Relaxed structures from a DFT study of the gas-phase protolysis Ru(EtCp)(dmpd) + CH3OH → Ru(CH3O)(EtCp) + Hdmpd; Hdmpd: 2,4-dimethyl-1,3-pentadiene, dmpd: 2,4-dimethylpentadienyl

They can include metastable forms and fragments. Learned potentials proposed many of the starting structures.

A free molecule (7 C and 12 H atoms, singlet), relaxed in ωB97X-D3(BJ):
19
pbc="F F F"
C 0.471 -0.177 -2.11
H 1.315 -0.788 -1.778
H 0.485 0.182 -3.145
C -0.555 0.102 -1.293
C -1.756 0.891 -1.759
H -1.876 1.807 -1.157
H -1.67 1.176 -2.818
H -2.68 0.301 -1.632
C -0.618 -0.372 0.111
H -1.586 -0.795 0.412
C 0.341 -0.299 1.052
C 1.699 0.323 0.844
H 1.741 0.938 -0.065
H 1.965 0.949 1.712
H 2.477 -0.456 0.764
C 0.099 -0.841 2.44
H 0.86 -1.598 2.698
H 0.183 -0.038 3.193
H -0.894 -1.305 2.534

The products' complex (15 C, 24 H, 1 O and 1 Ru atoms, singlet), relaxed in ωB97X-D3(BJ):
41
pbc="F F F"
Ru 0.215 0.04 -0.045
C 0.118 -2.014 2.373
H 0.583 -2.308 3.332
H -0.887 -1.645 2.596
C 1.011 -0.979 1.717
C 2.453 -1.45 1.612
H 2.852 -1.722 2.606
H 3.107 -0.68 1.177
H 2.52 -2.347 0.978
C 0.834 0.418 1.948
H 1.714 1.055 2.098
C -0.403 1.115 1.735
C -1.52 0.461 1.156
H -2.315 1.114 0.781
H -1.832 -0.553 1.397
C -0.409 2.618 1.892
H -0.791 2.871 2.894
H -1.074 3.092 1.155
H 0.598 3.051 1.796
C -2.58 0.705 -2.541
H -2.343 0.111 -3.438
H -3.572 1.155 -2.697
H -2.627 0.01 -1.687
C -1.525 1.783 -2.295
H -1.856 2.457 -1.488
H -1.411 2.417 -3.193
C -0.181 1.223 -1.916
C 0.808 1.859 -1.088
H 0.718 2.855 -0.657
C 1.94 0.989 -0.97
H 2.861 1.211 -0.432
C 1.655 -0.207 -1.698
H 2.311 -1.066 -1.826
C 0.352 -0.04 -2.273
H -0.186 -0.805 -2.83
C -0.212 -2.789 -0.795
H -0.864 -3.682 -0.707
H 0.062 -2.704 -1.871
H 0.732 -3.024 -0.259
O -0.88 -1.679 -0.296
H 0.02 -2.916 1.757
